Relaxed crystal structures

TcSi2 (P6222), relaxed in r2SCAN:
{"group": "P6_222", "cell": {"a": 4.526, "c": 6.555}, "sites": [["Tc", "3c", 0.5, 0, 0], ["Si", "6i", 0.167, 0.334, 0]]}

ReSi2 (P6222), no spin, relaxed in r2SCAN:
{"group": "P6_222", "cell": {"a": 4.482, "c": 6.774}, "sites": [["Re", "3c", 0.5, 0, 0], ["Si", "6i", 0.1671, 0.3342, 0]]}
